Relaxed structures from a DFT study of an O vacancy near the interface of amorphous Al2O3 on amorphous InGaZn4O7

They can include metastable forms and reference structures, such as a clean host or a free molecule. Learned potentials proposed many of the starting structures, and made any amorphous part.

A periodic cell (Al52Ga11In11O154Zn44, charge +2), relaxed in r2SCAN:
272
Lattice="11 0 0 0 11 0 0 0 25.5228" pbc="T T T"
O 2.162 0.331 0.029
Al 3.605 1.357 0.085
Zn 3.535 4.365 0.098
O 8.621 7.762 0.065
O 5.495 3.912 0.199
Zn 0.562 1.333 0.343
Zn 5.06 8.551 0.321
Al 10.72 4.564 0.43
Zn 2.198 6.992 0.395
O 7.173 9.77 0.461
Ga 6.627 0.484 0.552
Zn 10.502 7.859 0.637
In 7.559 5.804 0.671
O 3.198 8.806 0.775
O 2.981 5.621 1.43
O 6.006 7.227 1.4
Zn 8.602 2.276 1.541
O 3.927 1.905 1.724
O 10.409 1.556 1.911
O 6.826 1.351 2.148
O 7.746 3.963 2.1
O 0.885 7.59 2.12
In 7.768 8.468 2.057
O 10.885 4.479 2.199
In 5.684 3.204 2.314
Zn 4.466 6.525 2.392
O 8.656 6.569 2.448
Zn 1.395 5.694 2.646
Zn 2.392 8.913 2.679
Zn 10.758 10.868 2.844
O 9.567 9.331 2.916
O 1.691 10.685 2.966
Ga 3.042 0.962 3.083
Zn 0.329 2.764 3.242
O 4.851 4.891 3.333
In 8.944 4.841 3.645
Zn 10.534 7.725 3.619
O 3.803 7.908 3.631
O 6.959 9.586 3.587
O 2.157 2.431 3.844
O 4.394 10.983 3.833
Zn 6.281 0.635 3.893
O 5.472 2.531 4.401
Zn 5.3 8.944 4.443
O 1.977 5.472 4.488
Ga 8.627 10.01 4.567
O 10.178 3.361 4.741
In 3.428 3.832 4.72
O 10.267 0.143 4.794
Zn 5.727 5.76 4.842
O 0.943 8.376 4.901
O 9.977 6.29 4.985
Zn 2.63 7.311 5.115
O 7.664 0.428 5.338
O 7.567 5.046 5.28
Zn 0.941 10.299 5.38
O 6.336 7.401 5.559
Zn 4.285 0.494 5.725
O 8.937 8.609 5.715
In 0.382 4.818 5.759
Zn 9.424 1.578 5.902
Ga 8.105 6.875 5.907
O 4.661 4.677 6.116
O 2.439 0.227 6.208
In 6.448 3.25 6.195
O 5.107 9.764 6.195
O 1.865 3.582 6.647
In 10.719 7.916 6.65
O 3.271 7.755 6.868
Zn 6.664 10.814 6.922
O 5.402 1.461 7.035
Zn 1.541 1.661 7.027
O 8.19 2.455 7.135
Zn 5.355 8.175 7.26
O 0.593 6.146 7.436
O 0.729 9.526 7.435
Zn 2.801 9.602 7.458
O 10.716 1.494 7.566
O 8.793 6.932 7.705
Zn 4.694 5.124 7.997
O 6.252 4.032 8.227
Zn 2.361 6.792 8.24
O 6.772 9.619 8.433
Zn 9.706 2.872 8.513
Ga 1.996 3.839 8.511
O 5.614 6.765 8.53
Zn 4.247 1.184 8.568
Zn 0.037 10.872 8.639
Zn 6.993 2.33 8.782
O 2.576 2.119 8.876
Zn 7.3 5.621 8.858
O 3.859 10.303 8.938
Zn 10.262 5.711 8.953
O 3.123 5.131 9.132
In 8.361 8.51 9.165
O 8.797 4.474 9.309
O 0.409 3.992 9.393
O 9.521 10.151 9.692
O 2.342 7.76 9.849
O 5.691 1.384 9.931
O 8.576 2.042 10.051
Zn 5.704 10.23 10.069
O 10.434 7.152 10.236
O 1.171 10.965 10.242
O 7.53 7.063 10.404
Zn 5.527 7.286 10.388
In 2.853 9.616 10.711
Ga 8.564 0.382 10.818
In 2.147 1.696 10.953
Ga 8.427 3.669 11.074
Ga 1.071 7.278 11.054
Zn 3.478 5.095 11.198
O 6.606 3.884 11.341
Zn 0.433 4.385 11.342
O 4.773 8.844 11.251
Ga 5.401 2.464 11.377
Zn 10.791 9.988 11.396
O 7.167 10.392 11.355
O 3.701 3.176 11.506
Zn 8.98 6.931 11.708
O 9.624 4.915 11.787
O 3.454 0.321 11.856
O 4.935 6.134 11.928
O 1.718 5.764 12.009
O 1.183 8.816 12.068
O 9.777 0.419 12.189
O 0.751 2.664 12.161
O 9.372 8.65 12.59
Zn 6.442 5.272 12.745
O 8.458 2.631 12.871
Zn 4.729 7.832 12.963
Zn 7.757 9.613 13.007
O 5.614 1.651 13.14
Ga 10.202 1.977 13.123
Al 4.107 0.536 13.445
O 7.993 6.174 13.542
Zn 9.666 5.222 13.721
Zn 10.946 8.575 13.681
Al 1.994 6.06 13.939
O 3.006 7.523 13.857
Ga 7.115 2.43 14.09
Zn 1.613 2.672 14.109
Zn 4.335 3.254 14.084
O 0.202 6.628 14.105
O 6.337 8.293 14.111
O 2.766 4.439 14.207
O 4.202 9.963 14.341
O 0.261 1.207 14.377
O 3.225 1.653 14.392
O 10.51 3.668 14.356
O 6.211 4.085 14.375
O 7.178 10.656 14.591
Al 7.615 7.276 14.87
Al 2.837 8.886 14.938
O 1.178 9.539 14.946
Al 5.779 9.737 15.212
O 9.156 7.864 15.545
Al 0.338 10.997 15.563
O 7.765 1.926 15.781
O 1.775 6.016 15.898
Al 0.128 6.696 15.916
O 9.659 10.451 15.934
Al 8.074 0.212 15.973
O 4.405 5.761 16.015
Al 10.747 3.752 16.064
Al 2.944 4.523 16.106
Al 5.906 4.77 16.088
O 1.491 3.293 16.238
O 4.586 3.287 16.201
O 6.997 6.356 16.274
O 5.288 0.157 16.54
O 10.079 5.393 16.477
O 3.173 8.382 16.605
O 6.374 8.92 16.684
Al 9.647 8.934 16.841
O 0.805 0.588 17.079
Al 4.776 1.774 17.09
O 7.346 4.184 17.144
O 0.2 8.047 17.14
O 9.814 2.923 17.253
Al 8.559 5.457 17.425
Al 3.643 6.545 17.443
Al 1.596 2.023 17.483
Al 7.923 2.521 17.543
O 7.673 0.053 17.739
Al 6.611 7.546 17.787
Al 1.837 8.542 17.777
O 3.223 1.472 17.934
O 3.094 4.801 17.904
Al 6.023 10.245 17.943
O 6.117 2.27 18.233
O 8.43 7.12 18.162
O 5.232 6.546 18.44
O 9.472 9.466 18.571
O 2.481 7.191 18.659
O 1.955 9.921 18.825
O 1.091 2.971 18.889
O 8.795 1.896 19.109
Al 10.193 3.104 19.062
O 9.177 4.696 19.106
O 6.078 8.828 19.104
Al 8.895 0.099 19.226
Al 3.119 0.217 19.198
Al 9.757 7.899 19.343
O 4.906 10.993 19.306
Al 2.506 4.193 19.415
Al 5.707 3.083 19.717
O 3.929 3.15 20.064
O 6.498 4.697 20.096
O 1.127 5.251 20.088
Al 5.198 5.943 20.11
O 0.397 8.168 20.08
Al 1.976 6.921 20.337
Al 8.192 5.368 20.386
Al 0.923 9.944 20.411
O 10.421 0.089 20.491
O 3.57 5.594 20.637
O 8.847 7.102 20.584
Al 5.019 8.662 20.564
O 7.697 10.787 20.579
O 2.227 0.325 20.73
Al 5.972 0.321 20.746
O 10.538 3.002 20.903
O 3.247 8.366 20.964
O 5.85 2.029 21.122
O 5.796 7.17 21.224
Al 0.641 4.26 21.434
Al 10.678 1.434 21.707
O 5.305 9.989 21.685
Al 4.135 2.667 21.836
O 2.253 3.661 22.058
O 8.528 5.325 22.133
O 1.819 6.605 22.142
Al 8.322 10.781 22.221
Al 8.951 7.063 22.318
O 0.923 9.845 22.32
Al 2.298 0.256 22.51
Al 3.299 5.354 22.528
O 9.151 1.331 22.61
O 3.897 1.115 22.676
Al 2.898 8.103 22.742
O 4.718 4.108 22.79
O 1.013 1.532 22.933
O 10.878 4.648 23.015
O 7.609 7.864 22.99
O 6.847 0.332 23.142
Al 5.908 7.248 23.113
O 10.438 7.432 23.143
O 4.149 6.879 23.193
O 9.1 9.773 23.43
Al 5.035 10.587 23.402
O 7.49 3.401 23.504
Al 9.063 4.367 23.474
Al 10.791 9.158 23.52
O 3.211 9.857 23.504
Al 7.811 1.719 23.708
Al 0.836 6.296 23.675
Al 1.631 3.24 23.809
Al 5.982 4.255 24.04
O 2.28 5.075 24.085
O 5.754 8.888 24.078
O 6.484 5.912 24.226
O 1.832 7.899 24.209
Al 7.749 8.894 24.464
O 3.054 2.723 24.726
O 5.027 0.418 25.102
Al 2.117 9.594 25.078
O 0.432 3.14 25.178
O 9.108 4.668 25.2
O 0.268 9.537 25.194
O 8.062 1.449 25.376
O 0.32 6.137 25.422

A periodic cell (Al52Ga11In11O154Zn44, charge +1, net moment 1 μB), relaxed in r2SCAN:
272
Lattice="11 0 0 0 11 0 0 0 25.5228" pbc="T T T"
Al 3.649 1.364 0.049
Zn 3.573 4.404 0.071
O 8.596 7.74 0.103
O 5.538 3.946 0.178
Zn 0.589 1.356 0.263
Zn 5.098 8.587 0.343
Al 10.685 4.583 0.355
Zn 2.214 6.97 0.369
Ga 6.662 0.486 0.526
O 7.102 9.737 0.514
Zn 10.505 7.875 0.614
In 7.56 5.793 0.656
O 3.228 8.814 0.788
O 2.992 5.622 1.435
O 6.016 7.199 1.402
Zn 8.635 2.284 1.457
O 3.973 1.883 1.704
O 10.442 1.552 1.855
O 6.877 1.356 2.124
O 7.776 3.96 2.071
O 10.87 4.474 2.139
O 0.89 7.584 2.122
In 7.765 8.445 2.086
In 5.716 3.2 2.29
Zn 4.471 6.524 2.387
O 8.678 6.57 2.484
Zn 1.377 5.681 2.61
Zn 2.394 8.898 2.659
Zn 10.767 10.873 2.806
O 9.572 9.339 2.92
O 1.706 10.681 2.976
Ga 3.067 0.957 3.058
Zn 0.346 2.773 3.187
O 4.878 4.884 3.323
In 8.96 4.827 3.632
Zn 10.531 7.711 3.601
O 3.816 7.907 3.631
O 6.971 9.583 3.612
O 2.179 2.437 3.804
O 4.42 10.986 3.822
Zn 6.317 0.63 3.863
O 5.503 2.522 4.387
Zn 5.296 8.954 4.445
O 1.976 5.465 4.463
Ga 8.655 10.015 4.572
O 10.21 3.364 4.711
In 3.444 3.84 4.687
O 10.29 0.157 4.777
Zn 5.747 5.761 4.835
O 0.952 8.378 4.886
O 9.98 6.292 5.003
Zn 2.632 7.301 5.098
O 7.683 0.431 5.342
O 7.581 5.034 5.27
Zn 0.982 10.313 5.326
O 6.362 7.397 5.564
Zn 4.316 0.527 5.702
O 8.954 8.621 5.734
In 0.395 4.82 5.754
Zn 9.449 1.58 5.901
Ga 8.136 6.869 5.906
O 4.669 4.672 6.102
O 2.464 0.252 6.181
In 6.471 3.251 6.181
O 5.092 9.768 6.201
In 10.748 7.935 6.642
O 1.87 3.589 6.656
O 3.289 7.742 6.848
Zn 6.67 10.81 6.912
O 5.421 1.468 7.036
Zn 1.559 1.665 7.028
O 8.219 2.468 7.132
Zn 5.386 8.17 7.255
O 0.605 6.157 7.433
O 0.771 9.539 7.422
Zn 2.854 9.611 7.407
O 10.735 1.503 7.572
O 8.794 6.926 7.715
Zn 4.705 5.123 7.986
O 6.272 4.042 8.211
Zn 2.379 6.796 8.229
O 6.782 9.612 8.421
Zn 9.725 2.879 8.527
Ga 2.002 3.848 8.521
O 5.623 6.763 8.535
Zn 4.261 1.196 8.57
Zn 0.065 10.869 8.632
Zn 7.014 2.346 8.779
O 2.591 2.131 8.89
Zn 7.316 5.63 8.858
Zn 10.27 5.726 8.949
O 3.874 10.311 8.919
O 3.14 5.135 9.134
In 8.373 8.516 9.176
O 8.813 4.482 9.326
O 0.42 4.012 9.412
O 9.543 10.158 9.686
O 2.354 7.754 9.841
O 5.71 1.399 9.929
O 8.584 2.053 10.061
Zn 5.712 10.233 10.062
O 10.433 7.168 10.236
O 1.181 10.985 10.245
O 7.54 7.073 10.42
Zn 5.535 7.287 10.393
In 2.859 9.624 10.682
Ga 8.575 0.385 10.813
In 2.154 1.715 10.974
Ga 1.076 7.283 11.044
Ga 8.436 3.691 11.091
Zn 3.471 5.123 11.214
O 4.774 8.85 11.239
O 6.613 3.917 11.33
O 7.202 10.346 11.323
Ga 5.42 2.486 11.374
Zn 0.423 4.41 11.37
Zn 10.806 10.009 11.404
O 3.718 3.203 11.53
Zn 8.986 6.952 11.734
O 3.489 0.329 11.808
O 9.617 4.95 11.825
O 4.94 6.149 11.938
O 1.705 5.789 12.037
O 1.198 8.826 12.041
O 9.779 0.43 12.191
O 0.729 2.674 12.159
O 9.401 8.648 12.646
Zn 6.468 5.308 12.755
O 8.453 2.655 12.868
Zn 4.73 7.852 12.968
Zn 7.745 9.585 13.009
O 5.637 1.634 13.113
Ga 10.181 1.997 13.125
Al 4.121 0.548 13.409
O 7.997 6.229 13.596
Zn 0.013 8.59 13.68
Zn 9.665 5.287 13.778
O 3.009 7.54 13.873
Zn 4.296 3.282 14.021
Al 2.001 6.084 14.005
Ga 7.104 2.437 14.091
Zn 1.57 2.697 14.134
O 6.334 8.324 14.091
O 2.709 4.441 14.227
O 0.221 6.672 14.223
O 3.194 1.675 14.292
O 6.169 4.081 14.325
O 4.219 9.992 14.318
O 0.199 1.264 14.42
O 10.513 3.734 14.384
O 7.196 10.645 14.586
O 1.229 9.631 14.837
Al 7.56 7.308 14.949
Al 2.852 8.932 14.928
Al 5.778 9.759 15.226
Al 0.356 0.008 15.548
O 7.787 1.905 15.748
O 9.026 7.826 15.823
O 9.695 10.433 15.938
Al 8.112 0.195 15.951
Al 5.875 4.779 16.045
O 4.334 5.704 16.012
O 1.826 6.031 16
Al 0.182 6.713 16.046
O 4.565 3.256 16.149
Al 10.737 3.775 16.102
Al 2.955 4.439 16.137
O 6.815 6.373 16.223
O 1.473 3.266 16.258
O 5.298 0.167 16.535
O 10.091 5.425 16.579
O 3.174 8.436 16.586
O 6.339 8.905 16.686
Al 9.714 8.969 16.934
O 7.368 4.157 16.995
O 0.873 0.534 17.07
Al 4.801 1.786 17.087
O 0.31 8.198 17.058
O 9.823 2.885 17.252
Al 3.462 6.505 17.391
Al 1.586 2.004 17.521
Al 7.932 2.529 17.511
Al 8.525 5.385 17.514
O 7.703 0.041 17.708
Al 6.392 7.463 17.776
Al 1.899 8.669 17.8
O 3.251 1.53 17.939
O 3.045 4.735 17.933
Al 6.043 10.246 17.945
O 6.136 2.32 18.199
O 4.982 6.585 18.431
O 7.76 6.612 18.553
O 2.368 7.218 18.63
O 9.454 9.455 18.632
O 1.07 2.937 18.931
O 2.148 10.022 18.865
O 8.768 1.913 19.104
Al 10.172 3.102 19.103
O 9.172 4.626 19.106
O 5.974 8.835 19.073
Al 8.902 0.151 19.197
O 5.032 0.116 19.308
Al 3.269 0.337 19.25
Al 2.485 4.181 19.478
Al 5.719 3.093 19.708
O 6.422 4.698 20.041
O 3.924 3.103 20.109
O 1.104 5.288 20.082
Al 8.122 5.643 20.126
Al 5.15 5.934 20.059
Al 9.917 8.575 20.069
O 0.631 8.389 20.231
O 10.614 0.179 20.343
Al 1.989 6.952 20.338
O 9.136 7.149 20.543
Al 1.161 10.101 20.463
O 7.743 10.791 20.543
O 3.537 5.583 20.635
Al 5.016 8.647 20.556
Al 6.063 0.328 20.799
O 2.41 0.396 20.817
O 10.52 3.018 20.95
O 3.275 8.357 20.979
O 5.899 2.047 21.134
O 5.82 7.152 21.18
Al 0.563 4.343 21.435
Al 10.737 1.43 21.695
O 5.3 9.987 21.659
Al 4.255 2.631 21.849
O 8.394 5.436 22.004
O 2.177 3.757 22.062
O 1.827 6.638 22.15
Al 8.41 10.558 22.193
Al 8.986 7.109 22.275
O 0.924 10.035 22.418
O 9.212 1.178 22.54
Al 3.273 5.342 22.514
Al 2.352 0.318 22.613
O 3.966 1.146 22.775
O 4.707 4.095 22.804
Al 2.953 8.082 22.754
O 7.642 7.95 22.941
O 6.875 0.277 23.049
O 1.064 1.607 22.951
O 10.774 4.821 22.967
Al 5.956 7.232 23.063
O 4.192 6.846 23.175
O 10.441 7.533 23.173
O 7.512 3.356 23.419
Al 8.959 4.482 23.351
Al 5.084 10.561 23.391
O 3.265 9.845 23.505
Al 7.877 1.655 23.595
Al 10.761 9.265 23.562
Al 0.81 6.35 23.656
O 9.076 9.855 23.707
Al 1.664 3.263 23.794
Al 6.023 4.24 23.997
O 2.271 5.104 24.102
O 5.778 8.859 24.078
O 6.557 5.898 24.163
O 1.882 7.906 24.218
Al 7.741 8.885 24.504
O 3.06 2.754 24.757
O 5.068 0.409 25.091
O 0.417 3.168 25.118
O 9.074 4.694 25.12
Al 2.157 9.583 25.069
O 0.319 9.534 25.243
O 8.062 1.445 25.302
O 0.307 6.166 25.411
O 2.198 0.343 25.486

A periodic cell (Al52Ga11In11O154Zn44, charge +2), relaxed in r2SCAN:
272
Lattice="11 0 0 0 11 0 0 0 25.5228" pbc="T T T"
O 8.638 7.754 0.044
Al 3.66 1.38 0.079
Zn 3.574 4.413 0.102
O 5.553 4.017 0.186
Zn 0.596 1.378 0.293
Zn 5.063 8.525 0.271
Al 10.701 4.601 0.352
Zn 2.2 6.995 0.384
O 7.301 9.83 0.439
Ga 6.697 0.518 0.528
Zn 10.513 7.888 0.634
In 7.583 5.821 0.658
O 3.233 8.821 0.789
O 3.001 5.65 1.442
O 6.028 7.246 1.377
Zn 8.65 2.314 1.523
O 3.977 1.931 1.72
O 10.451 1.575 1.877
In 7.784 8.5 2.034
O 6.879 1.377 2.139
O 7.782 3.993 2.089
O 10.878 4.5 2.136
O 0.9 7.606 2.121
In 5.729 3.229 2.302
Zn 4.491 6.554 2.387
O 8.677 6.608 2.452
Zn 1.387 5.699 2.622
Zn 2.408 8.922 2.679
Zn 10.78 10.893 2.824
O 9.585 9.357 2.916
O 1.718 10.706 2.959
Ga 3.07 0.984 3.068
Zn 0.352 2.803 3.201
O 4.891 4.915 3.324
In 8.968 4.873 3.634
Zn 10.547 7.743 3.61
O 3.825 7.923 3.638
O 6.974 9.597 3.585
O 4.421 0.009 3.825
O 2.181 2.459 3.818
Zn 6.314 0.647 3.869
O 5.498 2.548 4.395
Zn 5.31 8.973 4.446
O 1.986 5.483 4.47
Ga 8.65 10.022 4.563
O 10.208 3.392 4.713
In 3.454 3.861 4.687
O 10.287 0.168 4.785
Zn 5.748 5.79 4.842
O 0.966 8.4 4.891
O 9.997 6.315 4.991
Zn 2.645 7.317 5.109
O 7.675 0.431 5.341
O 7.587 5.07 5.274
Zn 0.97 10.327 5.359
O 6.358 7.427 5.574
Zn 4.313 0.545 5.705
O 8.957 8.632 5.729
In 0.401 4.836 5.756
Zn 9.439 1.587 5.9
Ga 8.129 6.894 5.914
O 4.671 4.698 6.104
O 2.463 0.269 6.194
In 6.468 3.276 6.183
O 5.071 9.78 6.204
In 10.748 7.944 6.643
O 1.871 3.6 6.662
O 3.285 7.746 6.868
Zn 6.661 10.811 6.909
O 5.423 1.478 7.044
Zn 1.545 1.682 7.023
O 8.211 2.482 7.123
Zn 5.38 8.178 7.262
O 0.601 6.168 7.439
O 0.773 9.547 7.425
Zn 2.864 9.622 7.404
O 10.727 1.505 7.576
O 8.799 6.94 7.718
Zn 4.691 5.133 7.99
O 6.255 4.042 8.218
Zn 2.367 6.81 8.25
O 6.769 9.605 8.413
Zn 9.709 2.886 8.516
Ga 1.993 3.854 8.524
O 5.612 6.767 8.542
Zn 4.246 1.201 8.563
Zn 0.058 10.872 8.634
Zn 6.99 2.336 8.765
O 2.586 2.142 8.911
Zn 7.298 5.626 8.866
Zn 10.255 5.733 8.944
O 3.865 10.315 8.935
O 3.13 5.138 9.15
In 8.356 8.513 9.184
O 8.799 4.482 9.324
O 0.405 4.016 9.402
O 9.539 10.147 9.687
O 5.69 1.393 9.931
O 2.332 7.755 9.873
O 8.566 2.041 10.044
Zn 5.687 10.224 10.047
O 10.419 7.156 10.258
O 1.171 10.975 10.255
O 7.524 7.064 10.423
Zn 5.52 7.287 10.4
In 2.847 9.622 10.694
Ga 8.555 0.373 10.793
In 2.146 1.707 10.979
Ga 8.421 3.67 11.077
Ga 1.056 7.282 11.072
Zn 3.456 5.113 11.211
O 6.601 3.897 11.334
Zn 0.414 4.399 11.35
O 4.757 8.843 11.26
O 7.183 10.328 11.298
Ga 5.411 2.466 11.38
Zn 10.797 10.011 11.407
O 3.716 3.196 11.595
Zn 8.969 6.919 11.731
O 3.453 0.317 11.844
O 9.608 4.917 11.818
O 4.923 6.136 11.94
O 1.687 5.777 12.048
O 1.162 8.821 12.091
O 9.739 0.406 12.19
O 0.72 2.668 12.155
Zn 6.448 5.288 12.745
O 9.342 8.613 12.666
O 8.439 2.63 12.865
Zn 4.692 7.824 12.972
Zn 7.712 9.585 12.987
O 5.626 1.602 13.115
Ga 10.177 1.965 13.117
Al 4.108 0.529 13.435
O 7.992 6.175 13.588
Zn 10.946 8.537 13.685
Zn 9.643 5.194 13.76
O 2.971 7.515 13.884
Zn 4.268 3.283 13.978
Al 1.954 6.064 13.999
Ga 7.084 2.421 14.078
Zn 1.573 2.662 14.124
O 6.308 8.268 14.113
O 2.678 4.433 14.246
O 0.169 6.611 14.215
O 0.273 1.155 14.323
O 3.209 1.662 14.344
O 6.142 4.061 14.323
O 4.169 9.957 14.346
O 10.477 3.629 14.386
O 7.154 10.607 14.581
Al 7.581 7.268 14.92
Al 2.808 8.882 14.956
O 1.116 9.465 15.023
Al 5.751 9.706 15.221
Al 0.329 10.989 15.544
O 7.745 1.885 15.747
O 9.109 7.791 15.765
Al 8.05 0.184 15.946
O 9.65 10.442 15.896
Al 5.85 4.732 16.046
O 4.335 5.709 16.002
O 1.764 6.046 16.012
Al 0.084 6.665 16.038
Al 10.697 3.714 16.099
Al 2.928 4.439 16.129
O 4.548 3.253 16.169
O 6.906 6.313 16.24
O 1.445 3.253 16.255
O 5.29 0.132 16.539
O 10.015 5.354 16.531
O 3.148 8.404 16.615
O 6.365 8.875 16.683
Al 9.659 9.001 16.877
O 7.301 4.088 17.036
O 0.804 0.543 17.068
Al 4.778 1.761 17.076
O 9.79 2.827 17.256
Al 8.441 5.352 17.447
Al 3.503 6.485 17.404
O 0.129 7.986 17.417
Al 1.571 1.989 17.511
Al 7.909 2.461 17.535
O 7.702 0.019 17.724
Al 6.425 7.458 17.79
O 3.228 1.494 17.932
O 3.04 4.734 17.92
Al 1.906 8.613 17.854
Al 6.038 10.225 17.94
O 6.112 2.249 18.22
O 5.038 6.547 18.421
O 7.84 6.646 18.528
O 9.469 9.432 18.602
O 2.45 7.194 18.666
O 1.063 2.933 18.916
O 2.061 10.018 18.85
O 8.771 1.864 19.137
Al 10.156 3.082 19.098
O 9.179 4.622 19.065
O 6.004 8.82 19.076
Al 3.222 0.298 19.241
O 4.988 0.052 19.311
Al 8.929 0.089 19.26
Al 10.252 8.034 19.33
Al 2.47 4.158 19.451
Al 5.72 3.102 19.694
O 6.456 4.701 20.022
O 3.926 3.13 20.096
O 1.136 5.298 20.088
Al 8.168 5.651 20.099
Al 5.185 5.936 20.073
O 0.699 8.322 20.205
Al 2.108 6.929 20.378
O 9.25 7.21 20.445
O 10.525 0.132 20.469
Al 1.082 10.071 20.493
Al 5.061 8.669 20.578
O 7.756 10.759 20.61
O 3.573 5.612 20.658
Al 6.044 0.335 20.756
O 2.363 0.382 20.796
O 10.542 3.032 20.935
O 3.327 8.375 20.997
O 5.895 2.046 21.113
O 5.857 7.162 21.175
Al 0.588 4.349 21.442
Al 10.727 1.471 21.729
O 5.358 10.009 21.691
Al 4.246 2.66 21.844
O 8.451 5.505 21.939
O 2.2 3.753 22.071
O 1.876 6.647 22.169
Al 9.052 7.18 22.169
Al 8.346 10.788 22.267
O 0.975 9.983 22.398
Al 3.304 5.368 22.542
Al 2.364 0.315 22.59
O 9.191 1.335 22.598
O 3.97 1.156 22.746
O 4.722 4.124 22.797
Al 2.98 8.113 22.775
O 7.691 7.981 22.868
O 1.07 1.591 22.956
O 10.788 4.846 22.958
Al 6.007 7.269 23.047
O 6.876 0.393 23.141
O 10.48 7.544 23.119
O 4.232 6.888 23.199
Al 8.96 4.581 23.34
O 7.498 3.474 23.395
Al 5.099 10.61 23.414
O 9.151 9.85 23.504
O 3.293 9.87 23.525
Al 10.835 9.242 23.558
Al 7.858 1.806 23.662
Al 0.828 6.359 23.652
Al 1.694 3.267 23.807
Al 6.014 4.316 24.007
O 2.292 5.115 24.109
O 6.604 5.952 24.148
O 5.846 8.892 24.08
O 1.879 7.941 24.217
Al 7.809 8.908 24.446
O 3.103 2.764 24.75
O 5.076 0.418 25.124
O 0.447 3.186 25.124
O 9.093 4.726 25.112
Al 2.163 9.614 25.092
O 0.316 9.567 25.24
O 8.06 1.569 25.344
O 0.32 6.187 25.401
O 2.206 0.367 25.513
